Relaxed point defects in Ba2LuInTe5 (Cmc21)

Each is one defect in a periodic cell, named by the atoms that it adds and removes. Nearby atoms may have rearranged, and its site needn't be the most stable one. Unless it was free, the lattice is the bulk crystal's, which may come from another functional.

Ba in place of one In atom (Ba13In5Lu6Te30, charge -1), loosely relaxed in r2SCAN+rVV10:
54
Lattice="-6.7663 -10.0769 0 6.7663 -10.0769 0 0 0 14.1695" pbc="T T T"
Ba -0.004 -17.735 0.038
Ba -2.297 -7.796 0.001
Ba 2.293 -7.801 0.004
Te -2.214 -4.379 0.335
Te 2.211 -4.385 0.336
Te 0 -14.255 0.376
Te -2.654 -11.295 1.551
Te 2.653 -11.286 1.566
Te 0.002 -1.083 1.802
Lu -0.001 -4.258 2.326
Lu -2.263 -14.302 2.359
Lu 2.265 -14.297 2.361
Te -4.49 -7.167 2.611
Te -0.001 -7.235 2.622
Te 4.485 -7.17 2.612
Ba -0.007 -10.666 3.235
In -4.58 -11.269 3.489
In 4.586 -11.264 3.495
Te 0 -13.892 4.456
Te -2.224 -3.898 4.485
Te 2.227 -3.901 4.482
Ba -0.002 -17.397 5.23
Ba -2.254 -7.403 5.359
Ba 2.252 -7.401 5.358
Te -4.517 -9.999 5.898
Te 4.52 -9.997 5.904
Te 0.006 -9.875 6.36
Ba -2.228 -12.444 7.087
Ba 2.234 -12.447 7.085
Ba 0.002 -2.38 7.101
Te -2.26 -15.901 7.482
Te 2.259 -15.907 7.488
Te 0.002 -5.806 7.502
Te -0.003 -19.016 8.819
Te -2.296 -9.032 8.93
Te 2.294 -9.033 8.932
Lu -0.003 -15.895 9.466
Lu -2.26 -5.845 9.472
Lu 2.264 -5.845 9.47
Te -4.512 -12.988 9.673
Te 0.006 -12.968 9.719
Te 4.518 -12.988 9.674
In -4.573 -8.876 10.545
In 4.568 -8.874 10.545
In -0.002 -8.996 10.565
Te -2.238 -16.262 11.6
Te 2.24 -16.26 11.595
Te 0.002 -6.297 11.574
Ba 0.002 -2.719 12.328
Ba -2.308 -12.737 12.353
Ba 2.31 -12.734 12.358
Te -4.605 -10.144 12.936
Te 4.596 -10.143 12.935
Te -0.006 -10.218 13.028

Lu in place of one Te atom (Ba12In6Lu7Te29, charge +1), loosely relaxed in r2SCAN+rVV10:
54
Lattice="-6.7663 -10.0769 0 6.7663 -10.0769 0 0 0 14.1695" pbc="T T T"
Te 0.001 -14.167 0.352
Te -2.215 -4.141 0.367
Te 2.217 -4.133 0.377
Te 0.012 -0.937 1.932
Te -2.324 -11.022 1.971
Te 2.329 -11.012 1.966
Lu -2.26 -14.215 2.289
Lu 2.267 -14.214 2.284
Lu -0.002 -4.236 2.345
Te -4.392 -7.09 2.461
Te 4.389 -7.091 2.466
Te -0.013 -7.149 2.621
In 0.004 -11.158 3.543
In 4.588 -11.214 3.638
In -4.579 -11.215 3.656
Te 0.009 -13.919 4.46
Te -2.297 -3.872 4.509
Te 2.304 -3.88 4.508
Ba 0.004 -17.387 4.685
Ba -2.288 -7.489 5.267
Ba 2.275 -7.493 5.255
Te -0.001 -10.029 6.02
Te -4.679 -9.971 6.174
Te 4.679 -9.972 6.159
Ba 0.004 -2.729 7.039
Ba -2.234 -12.542 7.1
Ba 2.247 -12.542 7.102
Te -0.001 -6.063 7.464
Te -1.99 -16.232 7.56
Te 1.972 -16.25 7.564
Lu -0.019 -18.632 7.952
Te -2.241 -9.113 9.033
Te 2.28 -9.112 9.048
Lu -2.257 -6.042 9.489
Lu 2.252 -6.036 9.497
Te -4.501 -13.142 9.588
Te 4.513 -13.14 9.588
Te 0.006 -12.79 9.7
Lu -0.019 -15.618 9.792
In -4.895 -9.04 10.34
In 4.911 -8.99 10.399
In 0.012 -9.016 10.648
Te -2.291 -16.254 11.627
Te 2.267 -16.285 11.598
Te -0.007 -6.227 11.564
Ba -2.327 -12.63 12.305
Ba 2.33 -12.649 12.299
Ba 0.003 -2.6 12.253
Te -4.549 -10.088 12.948
Te 4.535 -10.091 12.972
Te 0.003 -10.193 13.129
Ba 0 -17.708 14.085
Ba -2.234 -7.671 14.06
Ba 2.219 -7.666 14.076

Lu in place of one Te atom (Ba12In6Lu7Te29, charge +3), loosely relaxed in r2SCAN+rVV10:
54
Lattice="-6.7663 -10.0769 0 6.7663 -10.0769 0 0 0 14.1695" pbc="T T T"
Te 0 -14.148 0.325
Te -2.224 -4.133 0.336
Te 2.227 -4.136 0.342
Te 0.006 -0.947 1.938
Te -2.333 -10.984 1.995
Te 2.321 -10.99 1.985
Lu -2.26 -14.197 2.266
Lu 2.264 -14.194 2.264
Lu 0.001 -4.234 2.32
Te -4.377 -7.068 2.44
Te 4.376 -7.069 2.448
Te -0.009 -7.151 2.597
In 4.587 -11.24 3.631
In -0.002 -11.113 3.569
In -4.593 -11.237 3.652
Te 0.008 -13.892 4.432
Te -2.298 -3.889 4.491
Te 2.308 -3.891 4.494
Ba 0.004 -17.336 4.617
Ba -2.286 -7.504 5.207
Ba 2.273 -7.503 5.196
Te 0.001 -10.011 6.07
Te -4.694 -9.976 6.173
Te 4.68 -9.98 6.151
Ba -2.237 -12.559 7.042
Ba 0.003 -2.78 6.994
Ba 2.248 -12.566 7.051
Te 0 -6.142 7.473
Te -1.971 -16.268 7.566
Te 1.96 -16.284 7.587
Lu -0.027 -18.633 7.806
Te 2.381 -9.174 9.073
Te -2.374 -9.143 9.083
Lu -2.234 -6.003 9.471
Lu 2.247 -6.021 9.469
Te -4.486 -13.163 9.557
Te 4.508 -13.136 9.568
Te 0.002 -12.767 9.667
Lu -0.017 -15.588 9.769
In -4.843 -8.883 10.6
In 4.862 -8.924 10.59
In 0.004 -9.057 10.666
Te 0.006 -6.271 11.536
Te -2.279 -16.281 11.625
Te 2.269 -16.25 11.622
Ba 0.011 -2.694 12.218
Ba -2.317 -12.627 12.289
Ba 2.322 -12.618 12.29
Te -4.607 -10.122 13.035
Te 4.615 -10.132 13.037
Te -0.004 -10.201 13.148
Ba -2.216 -7.657 14.091
Ba 2.216 -7.668 14.1
Ba -0.002 -17.659 14.162

Lu in place of one Te atom (Ba12In6Lu7Te29, charge +5), loosely relaxed in r2SCAN+rVV10:
54
Lattice="-6.7663 -10.0769 0 6.7663 -10.0769 0 0 0 14.1695" pbc="T T T"
Te -2.247 -4.177 0.301
Te 2.253 -4.187 0.3
Lu -0.021 -12.062 1.137
Te 0.012 -1.06 1.857
Te 2.371 -10.817 1.959
Te -2.355 -10.739 1.99
Lu 0.003 -4.134 2.31
Lu -2.764 -14.654 2.514
Lu 2.754 -14.589 2.513
Te 4.434 -7.358 2.56
Te -4.454 -7.299 2.56
Te 0.006 -7.16 2.564
Te -0.021 -13.994 3.272
In 0.017 -9.887 3.444
In -4.627 -11.216 3.669
In 4.646 -11.22 3.666
Te -2.111 -3.886 4.587
Te 2.121 -3.884 4.585
Ba -0.002 -17.458 5.2
Ba -2.276 -7.465 5.384
Ba 2.265 -7.463 5.397
Te 4.55 -9.969 6.045
Te 0.002 -10.068 6.113
Te -4.55 -9.969 6.051
Ba -2.312 -12.503 7.093
Ba 2.322 -12.496 7.103
Ba 0 -2.392 7.133
Te -2.231 -15.947 7.423
Te 2.23 -15.936 7.415
Te -0.003 -5.922 7.502
Te 0.006 -19.147 8.979
Te -2.335 -9.133 8.98
Te 2.34 -9.131 8.986
Lu 0.002 -15.966 9.407
Lu -2.291 -5.944 9.42
Lu 2.282 -5.942 9.422
Te -4.583 -13.083 9.596
Te 4.591 -13.085 9.603
Te 0.004 -13.013 9.585
In -0.002 -8.956 10.467
In -4.565 -8.969 10.686
In 4.573 -8.965 10.684
Te -2.202 -16.293 11.613
Te 2.201 -16.294 11.614
Te -0.002 -6.342 11.577
Ba -2.394 -12.793 11.98
Ba 2.4 -12.787 11.993
Ba 0.005 -2.635 12.226
Te -0.012 -10.381 12.947
Te -4.479 -10.243 13.097
Te 4.485 -10.243 13.092
Ba -2.266 -7.689 14.029
Ba 2.255 -7.712 14.026
Ba 0 -17.889 14.152

Lu in place of one Te atom (Ba12In6Lu7Te29, charge -1), loosely relaxed in r2SCAN+rVV10:
54
Lattice="-6.7663 -10.0769 0 6.7663 -10.0769 0 0 0 14.1695" pbc="T T T"
Te 0.03 -14.317 0.333
Te 2.228 -4.195 0.342
Te -2.185 -4.203 0.385
Te -2.178 -11.198 1.647
Te 2.332 -11.072 1.891
Te 0.054 -1.031 1.887
Lu 2.285 -14.252 2.269
Lu -2.285 -14.205 2.311
Te -4.355 -7.132 2.44
Lu 0.069 -4.164 2.393
Te 4.425 -7.117 2.475
Te -0.035 -7.123 2.638
In -0.035 -11.247 3.388
In 4.615 -11.239 3.527
In -4.347 -10.657 3.695
Te 0.023 -13.976 4.439
Te -2.306 -3.876 4.511
Te 2.333 -3.735 4.492
Ba 0.072 -17.53 4.683
Ba 2.252 -7.369 5.225
Ba -2.37 -7.592 5.343
Te -0.037 -10.069 5.865
Te 4.544 -9.97 6.04
Te -4.872 -9.943 6.815
Ba -0.028 -2.694 7.013
Ba -2.303 -12.494 7.087
Ba 2.211 -12.532 7.081
Te -1.983 -16.14 7.534
Te 2.005 -16.115 7.537
Te -0.021 -6.042 7.465
Lu -0.257 -18.584 7.97
Te 2.198 -9.097 8.931
Te -2.325 -9.051 9.059
Lu -2.244 -5.991 9.494
Lu 2.287 -6.05 9.485
Te -4.501 -13.195 9.628
Te 4.507 -13.079 9.6
Te 0.005 -12.81 9.708
Lu 0.108 -15.666 9.817
In 4.813 -9.331 10.318
In -5.047 -8.736 10.312
In -0.014 -8.951 10.583
Te -2.211 -16.406 11.553
Te 0.039 -6.194 11.573
Te 2.398 -16.158 11.692
Ba -2.285 -12.692 12.342
Ba 0.009 -2.597 12.309
Ba 2.323 -12.674 12.353
Te -4.527 -10.073 12.797
Te 0.048 -10.174 13.028
Te 4.501 -10.133 12.972
Ba 0.012 -17.813 14.089
Ba -2.194 -7.732 14.063
Ba 2.236 -7.685 14.098

Lu in place of one Te atom (Ba12In6Lu7Te29, charge +2, atomic moments summing to 0.6 μB), loosely relaxed in r2SCAN+rVV10:
54
Lattice="-6.7663 -10.0769 0 6.7663 -10.0769 0 0 0 14.1695" pbc="T T T"
Te 0 -14.161 0.343
Te -2.219 -4.136 0.358
Te 2.222 -4.136 0.365
Te 0.009 -0.94 1.933
Te -2.328 -11.002 1.983
Te 2.327 -11.002 1.979
Lu -2.26 -14.207 2.283
Lu 2.264 -14.207 2.28
Lu 0 -4.234 2.337
Te -4.385 -7.084 2.451
Te 4.381 -7.082 2.457
Te -0.008 -7.148 2.606
In 4.589 -11.222 3.64
In 0.001 -11.142 3.556
In -4.586 -11.225 3.653
Te 0.008 -13.909 4.454
Te -2.296 -3.878 4.503
Te 2.305 -3.883 4.505
Ba 0.003 -17.369 4.653
Ba -2.281 -7.494 5.235
Ba 2.27 -7.494 5.226
Te 0.001 -10.021 6.041
Te -4.679 -9.976 6.177
Te 4.67 -9.973 6.163
Ba 0.005 -2.759 7.024
Ba 2.245 -12.551 7.084
Ba -2.236 -12.546 7.077
Te 0.001 -6.102 7.468
Te 1.96 -16.257 7.571
Te -1.972 -16.246 7.562
Lu -0.02 -18.632 7.889
Te -2.307 -9.127 9.052
Te 2.318 -9.141 9.054
Lu -2.251 -6.022 9.476
Lu 2.253 -6.026 9.478
Te -4.493 -13.152 9.578
Te 4.509 -13.139 9.581
Te 0.003 -12.769 9.689
Lu -0.012 -15.591 9.781
In -4.885 -8.954 10.46
In 4.89 -8.963 10.477
In 0.004 -9.037 10.66
Te 0.001 -6.25 11.546
Te -2.278 -16.279 11.616
Te 2.269 -16.272 11.604
Ba 0.007 -2.65 12.243
Ba -2.321 -12.639 12.301
Ba 2.326 -12.64 12.299
Te -4.574 -10.103 12.974
Te 4.573 -10.11 12.987
Te -0.001 -10.198 13.14
Ba -0.002 -17.688 14.12
Ba -2.222 -7.662 14.072
Ba 2.218 -7.666 14.082

Lu in place of one Te atom (Ba12In6Lu7Te29, charge +4, atomic moments summing to 0.4 μB), loosely relaxed in r2SCAN+rVV10:
54
Lattice="-6.7663 -10.0769 0 6.7663 -10.0769 0 0 0 14.1695" pbc="T T T"
Te -2.226 -4.192 0.32
Te 2.239 -4.215 0.299
Lu -0.044 -12.233 1.169
Te 0.018 -1.081 1.844
Te 2.444 -11.009 1.908
Te -2.434 -10.868 1.935
Lu 0.021 -4.191 2.301
Lu -2.679 -14.533 2.496
Lu 2.673 -14.431 2.517
Te 4.446 -7.28 2.543
Te -4.475 -7.186 2.543
Te 0.005 -7.255 2.55
In 0.018 -10.026 3.361
Te -0.035 -13.847 3.655
In -4.648 -11.224 3.666
In 4.679 -11.229 3.659
Te -2.09 -3.905 4.568
Te 2.125 -3.903 4.566
Ba -0.003 -17.406 5.176
Ba -2.28 -7.466 5.343
Ba 2.264 -7.464 5.361
Te -4.561 -9.963 6.038
Te 4.56 -9.966 6.028
Te 0.002 -10.049 6.05
Ba -2.292 -12.498 7.067
Ba 2.303 -12.489 7.083
Ba 0.005 -2.406 7.153
Te -2.242 -15.946 7.425
Te 2.241 -15.933 7.417
Te -0.003 -5.921 7.487
Te 0.005 -19.121 8.939
Te -2.302 -9.126 8.966
Te 2.301 -9.126 8.977
Lu 0.002 -15.948 9.407
Lu -2.276 -5.927 9.417
Lu 2.271 -5.926 9.422
Te -4.538 -13.067 9.616
Te 4.551 -13.068 9.622
Te 0.004 -12.999 9.587
In -0.006 -8.977 10.534
In -4.558 -8.971 10.639
In 4.563 -8.968 10.637
Te -2.219 -16.306 11.588
Te 2.219 -16.304 11.588
Te -0.003 -6.332 11.578
Ba -2.331 -12.801 12.072
Ba 2.337 -12.791 12.082
Ba 0.006 -2.648 12.222
Te -0.016 -10.322 13.046
Te -4.499 -10.228 13.055
Te 4.502 -10.226 13.05
Ba 2.275 -7.727 14.05
Ba -0.002 -17.819 14.125
Ba -2.292 -7.7 14.06

Lu in place of one Ba atom (Ba11In6Lu7Te30, charge +1), relaxed in r2SCAN+rVV10:
54
Lattice="-6.7663 -10.0769 0 6.7663 -10.0769 0 0 0 14.1695" pbc="T T T"
Ba -2.303 -7.71 0.066
Ba 2.295 -7.709 0.068
Te 0 -14.264 0.383
Te -2.287 -4.254 0.389
Te 2.287 -4.251 0.385
Te 0.007 -1.066 1.762
Te -2.251 -11.082 1.885
Te 2.265 -11.086 1.886
Lu 0.003 -4.212 2.348
Lu 2.238 -14.253 2.377
Lu -2.239 -14.25 2.377
Te -0.004 -7.148 2.582
Te -4.702 -7.12 2.786
Te 4.691 -7.117 2.783
In 0.004 -11.225 3.547
In -4.563 -11.149 3.505
In 4.574 -11.149 3.505
Te 0 -13.969 4.525
Te -2.256 -3.778 4.495
Te 2.257 -3.78 4.495
Lu -0.002 -17.425 5.145
Ba -2.255 -7.433 5.213
Ba 2.249 -7.429 5.214
Te -4.746 -9.763 5.862
Te 4.75 -9.754 5.86
Te 0 -9.993 5.973
Ba -2.292 -12.44 7.068
Ba 2.29 -12.443 7.069
Ba 0.004 -2.384 7.102
Te -2.115 -16.025 7.264
Te 2.115 -16.026 7.264
Te -0.002 -5.886 7.398
Te -2.276 -9.076 8.9
Te 2.277 -9.079 8.901
Te 0.002 -19.188 8.969
Lu -0.001 -15.979 9.383
Lu -2.281 -5.91 9.356
Lu 2.278 -5.91 9.357
Te -4.486 -13.057 9.635
Te 4.493 -13.057 9.632
Te 0.001 -13.039 9.617
In -4.504 -8.984 10.616
In -0.001 -8.965 10.564
In 4.504 -8.987 10.615
Te -2.265 -16.322 11.503
Te 2.263 -16.32 11.504
Te -0.002 -6.247 11.483
Ba -2.244 -12.747 12.296
Ba 2.247 -12.748 12.297
Ba 0.001 -2.711 12.299
Te -0.005 -10.148 13.025
Te -4.521 -10.194 13.059
Te 4.512 -10.193 13.06
Ba -0.002 -17.75 14.164

In in place of one Te atom (Ba12In7Lu6Te29, charge +1), loosely relaxed in r2SCAN+rVV10:
54
Lattice="-6.7663 -10.0769 0 6.7663 -10.0769 0 0 0 14.1695" pbc="T T T"
Te -2.281 -4.235 0.336
Te -0.003 -14.287 0.369
Te 2.215 -4.2 0.398
Te 2.325 -11.139 1.802
Te -0.022 -1.06 1.849
Te -2.27 -11.115 1.878
Lu -2.267 -14.302 2.343
Lu 2.244 -14.329 2.323
Lu -0.037 -4.269 2.343
Te -4.528 -7.196 2.54
Te 4.457 -7.161 2.54
Te -0.053 -7.193 2.576
In -4.552 -11.196 3.545
In 0.054 -11.205 3.457
In 4.51 -11.215 3.55
Te 0.007 -13.938 4.462
Te -2.316 -3.905 4.488
Te 2.232 -3.864 4.467
Ba -0.087 -17.5 5.091
Ba -2.32 -7.473 5.216
Ba 2.227 -7.424 5.214
Te 0.025 -10.003 5.902
Te -4.628 -9.982 6.019
Te 4.508 -10.006 6.009
Ba -2.266 -12.408 6.962
Ba -0.065 -2.516 6.985
Ba 2.22 -12.523 7.058
Te -2.288 -15.878 7.445
Te -0.089 -5.935 7.452
Te 1.97 -16.239 7.601
Te -1.968 -9.051 8.936
Te 2.459 -8.947 8.908
In 0.804 -18.384 9.391
Lu 2.176 -5.912 9.394
Lu -2.324 -5.946 9.516
Lu -0.293 -15.489 9.591
Te 4.48 -13.089 9.613
Te -4.534 -12.94 9.621
Te -0.065 -12.662 9.672
In -4.19 -10.158 10.247
In 4.872 -8.563 10.393
In 0.239 -8.98 10.63
Te 2.013 -16.425 11.45
Te -2.466 -16.077 11.609
Te -0.04 -6.22 11.555
Ba 2.272 -12.737 12.293
Ba -0.049 -2.646 12.356
Ba -2.252 -12.667 12.495
Te 4.52 -10.033 12.751
Te -4.524 -10.18 13.011
Te 0.043 -10.155 13.085
Ba -0.025 -17.763 14.127
Ba -2.288 -7.7 14.097
Ba 2.241 -7.677 14.161

In in place of one Te atom (Ba12In7Lu6Te29, charge +3), relaxed in r2SCAN+rVV10:
54
Lattice="-6.7663 -10.0769 0 6.7663 -10.0769 0 0 0 14.1695" pbc="T T T"
Te -2.23 -4.199 0.339
Te 2.245 -4.205 0.343
In 0.012 -15.06 1.263
Te -2.271 -11.151 1.801
Te 2.291 -11.14 1.797
Te 0.012 -1.047 1.771
Lu 0.005 -4.249 2.31
Te -2.093 -17.008 2.366
Te 2.109 -17 2.382
Te 0.002 -7.2 2.537
Lu -2.684 -14.103 2.585
Lu 2.706 -14.096 2.585
In 0.007 -11.028 3.449
In -4.559 -11.153 3.499
In 4.577 -11.145 3.498
Te 0.011 -13.902 4.164
Te -2.051 -3.788 4.61
Te 2.071 -3.799 4.606
Ba 0.002 -17.416 5.227
Ba -2.24 -7.384 5.229
Ba 2.241 -7.396 5.229
Te 0.001 -9.988 5.947
Te -4.504 -9.9 5.896
Te 4.514 -9.901 5.9
Ba -2.275 -12.419 7.133
Ba 2.29 -12.416 7.132
Ba 0.005 -2.256 7.234
Te -2.259 -15.899 7.405
Te 2.262 -15.893 7.407
Te 0.005 -5.821 7.429
Te 0.005 -19.084 8.907
Te -2.237 -9.015 8.898
Te 2.243 -9.017 8.9
Lu 0 -15.918 9.385
Lu -2.25 -5.853 9.409
Lu 2.256 -5.856 9.409
Te 0.01 -12.988 9.649
Te -4.472 -13.001 9.692
Te 4.491 -13 9.689
In -4.488 -8.992 10.549
In 4.495 -8.99 10.548
In 0.001 -9.017 10.609
Te 0.003 -6.264 11.539
Te -2.219 -16.333 11.562
Te 2.224 -16.331 11.559
Ba -2.221 -12.837 12.271
Ba 2.241 -12.824 12.27
Ba 0.007 -2.675 12.264
Te -4.397 -10.273 12.962
Te 4.411 -10.266 12.965
Te 0.001 -10.256 13.057
Ba 0.009 -18.13 13.84
Ba -2.237 -7.684 14.071
Ba 2.242 -7.688 14.07

In in place of one Te atom (Ba12In7Lu6Te29, charge -1), relaxed in r2SCAN+rVV10:
54
Lattice="-6.7663 -10.0769 0 6.7663 -10.0769 0 0 0 14.1695" pbc="T T T"
Te 0.003 -14.287 0.353
Te -2.243 -4.219 0.367
Te 2.225 -4.185 0.388
Te -2.185 -11.135 1.793
Te 2.296 -11.126 1.797
Te -0.028 -1.062 1.847
Lu -2.255 -14.301 2.321
Lu 2.253 -14.313 2.32
Lu -0.003 -4.245 2.367
Te -4.504 -7.171 2.559
Te -0.028 -7.176 2.612
Te 4.454 -7.162 2.554
In -4.477 -11.214 3.448
In 0.047 -11.213 3.47
In 4.499 -11.231 3.537
Te 0.005 -13.939 4.466
Te -2.299 -3.91 4.495
Te 2.281 -3.872 4.473
Ba -0.06 -17.474 5.098
Ba -2.31 -7.472 5.287
Ba 2.25 -7.438 5.292
Te -4.623 -10.017 5.913
Te 0.014 -10.022 5.928
Te 4.547 -10.022 5.992
Ba -0.019 -2.533 7.019
Ba 2.254 -12.531 7.087
Ba -2.285 -12.406 7.094
Te -2.237 -15.894 7.481
Te -0.054 -5.933 7.475
Te 2.063 -16.171 7.595
In 0.276 -18.919 8.317
Te -2.137 -9.087 9.044
Te 2.425 -8.932 8.974
Lu -2.311 -5.992 9.522
Lu 2.235 -5.851 9.457
Lu -0.151 -15.736 9.636
Te 4.506 -13.096 9.629
Te -4.555 -12.943 9.654
Te -0.001 -12.86 9.679
In 4.952 -8.635 10.442
In -4.685 -9.313 10.477
In 0.16 -8.95 10.589
Te 2.154 -16.376 11.577
Te -0.026 -6.204 11.587
Te -2.39 -16.071 11.67
Ba 2.3 -12.74 12.311
Ba -0.021 -2.594 12.335
Ba -2.276 -12.619 12.351
Te 4.496 -10.061 12.864
Te 0.045 -10.154 13.047
Te -4.514 -10.165 13.152
Ba -0.022 -17.771 14.135
Ba -2.264 -7.685 14.108
Ba 2.243 -7.67 14.139

In in place of one Te atom (Ba12In7Lu6Te29, charge -3), relaxed in r2SCAN+rVV10:
54
Lattice="-6.7663 -10.0769 0 6.7663 -10.0769 0 0 0 14.1695" pbc="T T T"
Te -0.033 -14.413 0.386
Te -2.242 -4.264 0.383
Te 2.236 -4.262 0.409
Te 2.083 -11.255 1.59
Te -2.314 -11.149 1.774
Te -0.052 -1.046 1.902
Lu -2.26 -14.322 2.345
Lu 2.28 -14.252 2.369
Lu -0.063 -4.155 2.425
Te -4.496 -7.153 2.55
Te 4.536 -7.204 2.592
Te 0.031 -7.124 2.609
In -0.017 -11.222 3.352
In -4.554 -11.209 3.477
In 4.277 -10.608 3.63
Te -0.017 -13.899 4.478
Te 2.293 -3.864 4.501
Te -2.275 -3.712 4.481
Ba 0.076 -17.366 5.232
Ba 2.382 -7.499 5.339
Ba -2.223 -7.301 5.259
Te 0.052 -9.985 5.796
Te -4.469 -9.959 5.919
Te 4.974 -9.827 6.569
Ba -2.194 -12.371 7.066
Ba 2.393 -12.277 7.084
Ba 0.103 -2.515 7.055
Te 2.279 -15.735 7.435
Te -2.249 -15.803 7.466
Te 0.034 -5.921 7.523
In -0.167 -18.66 8.666
Te -2.349 -8.922 8.853
Te 2.161 -9.014 9.007
Lu 0.037 -15.738 9.523
Lu 2.348 -5.991 9.511
Lu -2.336 -5.869 9.499
Te 0.03 -12.796 9.649
Te -4.438 -13.067 9.687
Te 4.585 -12.945 9.729
In -4.861 -10.03 9.969
In 4.684 -9.629 10.418
In -0.154 -8.945 10.534
Te 2.227 -16.278 11.526
Te -2.22 -16.32 11.56
Te -0.009 -6.196 11.579
Ba -2.25 -12.806 12.384
Ba 2.227 -12.803 12.382
Ba 0.017 -2.622 12.463
Te -4.464 -10.143 12.798
Te -0.037 -10.157 12.979
Te 4.429 -10.232 13.151
Ba 0.013 -17.855 14.039
Ba -2.275 -7.696 14.102
Ba 2.249 -7.708 14.12

In in place of one Te atom (Ba12In7Lu6Te29, charge +2, atomic moments summing to 0.6 μB), loosely relaxed in r2SCAN+rVV10:
54
Lattice="-6.7663 -10.0769 0 6.7663 -10.0769 0 0 0 14.1695" pbc="T T T"
Ba 2.252 -7.681 0.003
Te -2.279 -4.221 0.334
Te 0.004 -14.271 0.375
Te 2.223 -4.208 0.383
Te 2.307 -11.133 1.809
Te -2.302 -11.103 1.886
Te -0.033 -1.054 1.867
Lu -2.269 -14.304 2.344
Lu 2.253 -14.321 2.326
Lu -0.032 -4.264 2.341
Te -4.526 -7.19 2.538
Te 4.461 -7.16 2.54
Te -0.04 -7.189 2.57
In 0.036 -11.189 3.462
In -4.574 -11.194 3.567
In 4.493 -11.21 3.56
Te 0.008 -13.928 4.449
Te -2.309 -3.902 4.486
Te 2.234 -3.865 4.468
Ba -0.083 -17.499 5.082
Ba -2.317 -7.462 5.188
Ba 2.233 -7.417 5.196
Te 0.025 -9.99 5.913
Te -4.62 -9.975 6.045
Te 4.513 -10 6.02
Ba -2.259 -12.434 6.927
Ba 2.225 -12.518 7.049
Ba -0.063 -2.524 6.964
Te -2.265 -15.915 7.453
Te -0.087 -5.946 7.457
Te 1.98 -16.218 7.583
Te -2.041 -9.038 8.89
Te 2.405 -8.983 8.896
In 0.828 -18.36 9.4
Lu 2.182 -5.93 9.381
Lu -2.327 -5.912 9.509
Lu -0.258 -15.452 9.571
Te 4.494 -13.066 9.613
Te -4.521 -12.945 9.617
Te -0.077 -12.638 9.667
In -4.157 -10.213 10.288
In 4.796 -8.642 10.407
In 0.174 -8.976 10.633
Te 2.015 -16.413 11.455
Te -0.034 -6.222 11.54
Te -2.428 -16.129 11.589
Ba 2.275 -12.725 12.292
Ba -0.041 -2.693 12.358
Ba -2.23 -12.702 12.51
Te 4.58 -10.054 12.782
Te -4.537 -10.171 13.009
Te 0.032 -10.149 13.083
Ba -2.278 -7.675 14.121
Ba -0.026 -17.724 14.16

In in place of one Ba atom (Ba11In7Lu6Te30, charge +1), relaxed in r2SCAN+rVV10:
54
Lattice="-6.7663 -10.0769 0 6.7663 -10.0769 0 0 0 14.1695" pbc="T T T"
Te 0.003 -14.239 0.374
Te -2.256 -4.184 0.475
Te 2.259 -4.177 0.483
Te -2.198 -11.066 1.858
Te 2.215 -11.068 1.853
Te 0.007 -0.816 1.948
Lu -2.176 -14.197 2.395
Lu 2.187 -14.205 2.393
Lu -0.003 -4.287 2.432
Te -0.007 -7.173 2.613
Te -4.598 -7.122 2.599
Te 4.585 -7.116 2.597
In -4.411 -11.303 3.529
In 4.417 -11.309 3.531
In 0.008 -11.289 3.611
In -0.009 -18.606 3.921
Te 0.004 -13.981 4.543
Te -2.269 -3.847 4.555
Te 2.277 -3.841 4.552
Ba -2.297 -7.403 5.282
Ba 2.289 -7.397 5.277
Te -4.756 -9.78 5.796
Te 4.736 -9.785 5.799
Te 0 -9.964 5.987
Ba -2.264 -12.452 7.161
Ba 2.268 -12.45 7.166
Ba 0 -2.379 7.153
Te -2.246 -15.943 7.435
Te 2.249 -15.94 7.437
Te 0.001 -5.853 7.442
Te -0.001 -19.086 8.946
Te -2.278 -9.034 8.929
Te 2.278 -9.037 8.928
Lu 0 -15.929 9.361
Lu -2.282 -5.83 9.401
Lu 2.286 -5.831 9.399
Te -4.522 -12.966 9.693
Te 0.003 -12.984 9.691
Te 4.53 -12.965 9.7
In -4.522 -8.955 10.621
In -0.001 -8.965 10.577
In 4.518 -8.961 10.621
Te -0.001 -6.236 11.546
Te -2.271 -16.287 11.559
Te 2.269 -16.285 11.562
Ba -2.265 -12.732 12.321
Ba 2.269 -12.731 12.323
Ba 0.003 -2.683 12.337
Te -0.002 -10.165 13.039
Te -4.524 -10.169 13.074
Te 4.514 -10.168 13.076
Ba -0.006 -17.679 13.986
Ba -2.252 -7.67 14.136
Ba 2.243 -7.664 14.134

In in place of one Lu atom (Ba12In7Lu5Te30, charge -2), relaxed in r2SCAN+rVV10:
54
Lattice="-6.7663 -10.0769 0 6.7663 -10.0769 0 0 0 14.1695" pbc="T T T"
Te 0.002 -14.281 0.378
Te -2.26 -4.183 0.394
Te 2.264 -4.181 0.393
Te -2.246 -11.103 1.834
Te 2.263 -11.104 1.834
Te 0.005 -1.036 1.777
Lu 0.002 -4.224 2.346
Lu -2.253 -14.311 2.359
Lu 2.257 -14.311 2.361
Te -4.538 -7.156 2.585
Te 4.533 -7.155 2.583
Te -0.002 -7.149 2.566
In -4.533 -11.193 3.475
In 0.006 -11.174 3.507
In 4.543 -11.192 3.478
Te 0.001 -13.896 4.482
Te -2.241 -3.822 4.464
Te 2.246 -3.825 4.462
Ba -2.25 -7.417 5.232
Ba 2.248 -7.411 5.231
Ba 0 -17.392 5.383
Te -4.529 -9.975 5.908
Te 4.533 -9.971 5.911
Te 0.001 -9.988 5.959
Ba -2.292 -12.473 7.082
Ba 2.299 -12.461 7.084
Ba 0.004 -2.377 7.134
Te -2.408 -15.912 7.426
Te 2.419 -15.897 7.417
Te 0.005 -5.829 7.4
Te 0.002 -19.244 8.927
Te -2.281 -8.988 8.905
Te 2.273 -8.984 8.909
In 0.012 -15.944 9.423
Lu -2.158 -5.87 9.483
Lu 2.167 -5.868 9.487
Te -4.49 -12.978 9.675
Te 4.499 -12.981 9.674
Te 0.001 -12.752 9.67
In -0.004 -9.925 10.278
In -4.527 -8.829 10.581
In 4.527 -8.832 10.58
Te 0.003 -6.231 11.561
Te -2.423 -16.285 11.656
Te 2.435 -16.283 11.657
Ba -2.27 -12.742 12.345
Ba 2.278 -12.743 12.344
Ba 0.004 -2.714 12.272
Te -4.52 -10.16 12.99
Te -0.001 -10.16 13.028
Te 4.515 -10.161 12.991
Ba -0.002 -17.729 14.104
Ba -2.237 -7.669 14.109
Ba 2.234 -7.669 14.103
